Relaxed structures: ZrRu6P4

One point defect at a time was put into ZrRu6P4: Ru vacancy (11-fold site); Ru vacancy (4-fold site). The perfect cell has 33 atoms. Its lattice was held, and the atoms relaxed.

ZrRu6P4 (P-6m2), relaxed in PBEsol:
{"group": "P-6m2", "cell": {"a": 6.798, "c": 3.698}, "sites": [["P", "1c", "1/3", "2/3", 0], ["P", "3k", 0.3808, 0.1904, 0.5], ["Ru", "3j", 0.5335, 0.0669, 0], ["Ru", "3k", 0.1961, 0.3921, 0.5], ["Zr", "1a", 0, 0, 0]]}

ZrRu6P4 (P-6m2), relaxed in r2SCAN+D3(BJ):
{"group": "P-6m2", "cell": {"a": 6.814, "c": 3.69}, "sites": [["P", "1c", "1/3", "2/3", 0], ["P", "3k", 0.3786, 0.1893, 0.5], ["Ru", "3j", 0.5337, 0.0673, 0], ["Ru", "3k", 0.1957, 0.3914, 0.5], ["Zr", "1a", 0, 0, 0]]}

A neutral Ru vacancy (11-fold site) in ZrRu6P4 (P-6m2), 33-atom cell, relaxed in r2SCAN:
32
Lattice="6.8404 0 3.708 -3.4202 5.924 3.708 -3.4202 -5.924 3.708" pbc="T T T"
Ru 1.303 -3.113 3.713
Zr 0.136 0.091 3.673
Ru 3.504 0.371 3.737
Ru -1.99 2.704 3.68
Zr -3.431 5.76 3.744
P 3.414 -2.006 3.765
Ru -3.424 -3.639 5.316
Ru -1.996 -1.149 5.359
P -1.451 -4.83 5.476
P 0.005 -2.239 5.486
Ru 2.043 -1.165 5.537
Ru 1.437 4.735 5.536
P 1.483 -4.831 5.572
Ru -4.81 -1.186 5.587
P -4.899 1.115 5.638
P -1.915 1.132 5.552
P 1.967 1.132 5.552
P 4.907 1.116 5.562
Ru 0.038 2.313 5.588
P -3.383 3.672 5.648
P 3.424 3.654 5.572
Ru -1.347 4.727 5.562
Ru 3.417 -3.621 5.765
Ru 4.86 -1.139 5.808
Ru -1.468 -3.227 7.275
Ru 1.217 -3.052 7.413
P -3.396 -1.954 7.359
P 3.276 -1.891 7.416
Zr 0.047 -0.027 7.416
Ru -3.493 0.428 7.411
Ru 3.252 0.472 7.419
Ru 2.061 2.885 7.557

A neutral Ru vacancy (11-fold site) in ZrRu6P4 (P-6m2), 33-atom cell, relaxed in PBEsol:
32
Lattice="6.7983 0 3.6981 -3.3991 5.8875 3.6981 -3.3991 -5.8875 3.6981" pbc="T T T"
Ru 1.241 -3.059 3.698
P -3.364 -1.983 3.698
P 3.385 -1.985 3.719
Zr 0.079 0.022 3.696
Ru 3.425 0.382 3.702
Ru -2.018 2.73 3.694
Zr -3.379 5.808 3.7
P -1.465 -4.775 5.499
P 1.432 -4.767 5.534
Ru -3.394 -3.57 5.489
P -0.008 -2.227 5.509
Ru -4.781 -1.177 5.543
Ru -2.008 -1.137 5.512
P 4.876 1.11 5.547
P 3.402 3.62 5.544
Ru -1.365 4.713 5.547
Ru 1.407 4.725 5.527
Ru 3.379 -3.58 5.582
Ru 2.028 -1.159 5.552
Ru 4.794 -1.163 5.605
P -4.874 1.121 5.586
P -1.953 1.143 5.56
P 1.965 1.131 5.551
Ru 0.011 2.307 5.567
P -3.396 3.656 5.595
Ru -1.367 -3.156 7.339
Ru 1.338 -3.13 7.4
P -3.386 -1.939 7.375
Zr 0.053 -0.031 7.396
Ru 3.38 0.406 7.392
Ru -3.529 0.455 7.397
Ru 2.05 2.762 7.453

A neutral Ru vacancy (11-fold site) in ZrRu6P4 (P-6m2), 33-atom cell, relaxed in r2SCAN+D3(BJ):
32
Lattice="6.8139 0 3.6898 -3.4069 5.901 3.6898 -3.4069 -5.901 3.6898" pbc="T T T"
Ru 1.302 -3.108 3.695
P 3.402 -1.998 3.748
Zr 0.131 0.096 3.653
Ru 3.49 0.371 3.718
Ru -1.983 2.693 3.662
Zr -3.425 5.739 3.726
Ru -3.407 -3.624 5.286
Ru -1.987 -1.147 5.328
P -1.44 -4.807 5.446
P 1.475 -4.809 5.544
P 0.003 -2.236 5.455
Ru 2.031 -1.159 5.509
P -1.912 1.127 5.525
P 1.963 1.132 5.524
P 4.886 1.113 5.535
P 3.408 3.635 5.545
Ru -1.343 4.71 5.535
Ru 1.429 4.715 5.51
Ru -4.794 -1.179 5.561
P -4.876 1.116 5.615
Ru 0.038 2.306 5.559
P -3.371 3.651 5.623
Ru 3.407 -3.606 5.742
Ru 4.842 -1.138 5.784
Ru -1.458 -3.211 7.239
P -3.383 -1.947 7.322
Ru 1.215 -3.043 7.375
P 3.265 -1.885 7.38
Zr 0.038 -0.022 7.38
Ru -3.471 0.426 7.374
Ru 3.243 0.47 7.384
Ru 2.052 2.868 7.52

A neutral Ru vacancy (4-fold site) in ZrRu6P4 (P-6m2), 33-atom cell, relaxed in r2SCAN:
32
Lattice="6.8404 0 3.708 -3.4202 5.924 3.708 -3.4202 -5.924 3.708" pbc="T T T"
Ru -1.345 -3.128 3.708
P 3.413 -1.971 3.708
Zr -0.017 0.01 3.708
Ru 3.467 0.412 3.696
Ru 2.036 2.729 3.709
Ru -2.092 2.799 3.698
Zr -3.346 5.832 3.687
P -3.434 -1.943 3.754
Ru -3.404 -3.582 5.54
P 1.943 1.127 5.545
P 4.923 1.146 5.548
Ru -0.022 2.313 5.549
Ru 1.431 4.768 5.518
P -1.48 -4.796 5.563
P 1.483 -4.805 5.562
Ru 3.426 -3.623 5.606
P -0.007 -2.244 5.562
Ru -2.02 -1.185 5.585
Ru 2.01 -1.158 5.556
Ru 4.826 -1.137 5.575
P -4.902 1.049 5.569
P -1.951 1.087 5.576
P -3.424 3.678 5.579
P 3.481 3.72 5.555
Ru -1.412 4.762 5.568
Ru 1.324 -3.062 7.444
P -3.455 -1.979 7.37
Zr 0.116 -0.018 7.437
Ru -3.527 0.384 7.388
Ru 3.371 0.412 7.427
Ru -2.043 2.715 7.428
Ru 2.039 2.772 7.416

A neutral Ru vacancy (4-fold site) in ZrRu6P4 (P-6m2), 33-atom cell, relaxed in PBEsol:
32
Lattice="6.7983 0 3.6981 -3.3991 5.8875 3.6981 -3.3991 -5.8875 3.6981" pbc="T T T"
Ru -1.347 -3.122 3.696
P 3.395 -1.96 3.698
P -3.415 -1.935 3.744
Zr -0.011 0.006 3.698
Ru 3.432 0.406 3.692
Ru 2.03 2.728 3.7
Ru -2.073 2.777 3.688
Zr -3.334 5.814 3.679
P -1.457 -4.757 5.549
P 1.455 -4.765 5.547
Ru -3.385 -3.556 5.531
P -0.008 -2.247 5.546
Ru 2 -1.154 5.545
P 1.946 1.128 5.534
P 4.875 1.143 5.539
Ru -0.018 2.307 5.533
P 3.471 3.695 5.544
Ru -1.4 4.733 5.549
Ru 1.418 4.737 5.512
Ru 3.405 -3.597 5.582
Ru -2.012 -1.178 5.563
Ru 4.791 -1.138 5.562
P -4.864 1.034 5.551
P -1.952 1.094 5.555
P -3.403 3.638 5.561
Ru 1.326 -3.061 7.421
P -3.431 -1.963 7.351
Zr 0.096 -0.02 7.415
Ru -3.484 0.382 7.371
Ru 3.357 0.407 7.406
Ru -2.034 2.713 7.403
Ru 2.031 2.752 7.396

A neutral Ru vacancy (4-fold site) in ZrRu6P4 (P-6m2), 33-atom cell, relaxed in r2SCAN+D3(BJ):
32
Lattice="6.8139 0 3.6898 -3.4069 5.901 3.6898 -3.4069 -5.901 3.6898" pbc="T T T"
Ru -1.342 -3.119 3.689
P 3.402 -1.964 3.69
P -3.424 -1.934 3.737
Zr -0.018 0.01 3.69
Ru 3.453 0.413 3.678
Ru 2.03 2.721 3.691
Ru -2.082 2.788 3.679
Zr -3.333 5.811 3.668
P -1.472 -4.776 5.536
P 1.476 -4.786 5.535
Ru -3.392 -3.567 5.513
P -0.007 -2.238 5.533
Ru 2.003 -1.153 5.527
Ru 4.807 -1.133 5.548
P -4.884 1.033 5.54
P -1.947 1.086 5.548
P 1.939 1.124 5.517
P 4.9 1.143 5.522
Ru -0.022 2.305 5.521
P 3.477 3.714 5.529
Ru -1.407 4.743 5.543
Ru 1.426 4.749 5.492
Ru 3.414 -3.609 5.578
Ru -2.013 -1.18 5.556
P -3.411 3.66 5.552
P -3.444 -1.969 7.333
Ru 1.319 -3.049 7.407
Zr 0.115 -0.019 7.401
Ru -3.514 0.382 7.352
Ru 3.358 0.41 7.39
Ru -2.038 2.704 7.391
Ru 2.033 2.76 7.38
